Relaxed crystal structures

La2YSi6N11 (P4bm), relaxed in r2SCAN:
{"group": "P4bm", "cell": {"a": 10.088, "c": 4.841}, "sites": [["Y", "2a", 0, 0, -0.032], ["La", "4c", 0.6804, 0.1804, 0.0178], ["Si", "8d", 0.2088, 0.0778, 0.5342], ["Si", "4c", 0.1177, 0.6177, 0.0451], ["N", "8d", 0.2286, 0.0743, 0.18], ["N", "8d", 0.0795, 0.1766, 0.6491], ["N", "4c", 0.1516, 0.6516, 0.6959], ["N", "2b", 0.5, 0, 0.082]]}

SrLa2Si6ON10 (P4bm), relaxed in r2SCAN:
{"group": "P4bm", "cell": {"a": 10.177, "c": 4.846}, "sites": [["Sr", "2a", 0, 0, 0.0043], ["La", "4c", 0.6868, 0.1868, 0.0122], ["Si", "8d", 0.2112, 0.0725, 0.5348], ["Si", "4c", 0.1165, 0.6165, 0.0442], ["N", "8d", 0.2404, 0.0664, 0.1836], ["N", "8d", 0.0867, 0.1793, 0.6338], ["N", "4c", 0.1468, 0.6468, 0.6986], ["O", "2b", 0.5, 0, 0.0687]]}

La3Be2P4N11 (P4bm), relaxed in r2SCAN:
{"group": "P4bm", "cell": {"a": 9.685, "c": 5.24}, "sites": [["La", "2a", 0, 0, 0], ["La", "4c", 0.6655, 0.1655, 0.0008], ["P", "8d", 0.1999, 0.0933, 0.5188], ["Be", "4c", 0.1155, 0.6155, 0.1718], ["N", "8d", 0.214, 0.0866, 0.2128], ["N", "8d", 0.0652, 0.1836, 0.6358], ["N", "4c", 0.1666, 0.6666, 0.6573], ["N", "2b", 0.5, 0, 0.1251]]}

SrLa2Be2P4ON10 (P4bm), relaxed in r2SCAN:
{"group": "P4bm", "cell": {"a": 9.687, "c": 4.927}, "sites": [["Sr", "2a", 0, 0, 0.0011], ["La", "4c", 0.6751, 0.1751, 0.0337], ["P", "8d", 0.2076, 0.0839, 0.5209], ["Be", "4c", 0.1186, 0.6186, 0.0595], ["N", "8d", 0.2276, 0.0777, 0.2004], ["N", "8d", 0.0757, 0.1838, 0.6333], ["N", "4c", 0.1585, 0.6585, 0.6893], ["O", "2b", 0.5, 0, 0.0664]]}

La2ThSi6CN10 (Cmm2), relaxed in r2SCAN:
{"group": "Cmm2", "cell": {"a": 14.329, "b": 14.452, "c": 4.899}, "sites": [["Th", "4c", 0.25, 0.25, -0.0133], ["La", "4d", 0.3159, 0, 0.0026], ["La", "4e", 0, 0.1737, -0.0126], ["Si", "4d", 0.1161, 0, 0.0614], ["Si", "4e", 0, 0.3826, 0.0414], ["Si", "8f", 0.182, 0.1052, 0.5383], ["Si", "8f", 0.106, 0.3169, 0.5317], ["C", "4d", 0.1454, 0, 0.7042], ["N", "4e", 0, 0.3484, 0.694], ["N", "8f", 0.174, 0.1005, 0.184], ["N", "8f", 0.0974, 0.327, 0.1795], ["N", "8f", 0.2984, 0.1238, 0.6491], ["N", "8f", 0.1248, 0.205, 0.6475], ["N", "2a", 0, 0, 0.1358], ["N", "2b", 0, 0.5, 0.07]]}
